Relaxed structures from a DFT study of the gas-phase oxidative addition RhCl(CO) + HI → RhHClI(CO)

They can include metastable forms and fragments. Learned potentials proposed many of the starting structures.

A free molecule (1 C, 1 Cl, 1 H, 1 I, 1 O and 1 Rh atoms, singlet), relaxed in ωB97X-D3(BJ):
6
pbc="F F F"
Rh 0.107 0.746 -0.124
C -0.68 -0.859 0.046
O -1.165 -1.875 0.177
Cl -0.663 1.844 1.686
H 1.262 0.091 0.558
I 1.139 0.053 -2.342

The reactants' complex (1 C, 1 Cl, 1 H, 1 I, 1 O and 1 Rh atoms, triplet), relaxed in ωB97X-D3(BJ):
6
pbc="F F F"
Rh -0.428 0.009 0.636
C -1.293 -1.604 0.043
O -1.806 -2.555 -0.315
Cl 0.335 1.926 1.689
I 1.391 0.449 -1.439
H 1.802 1.774 -0.613
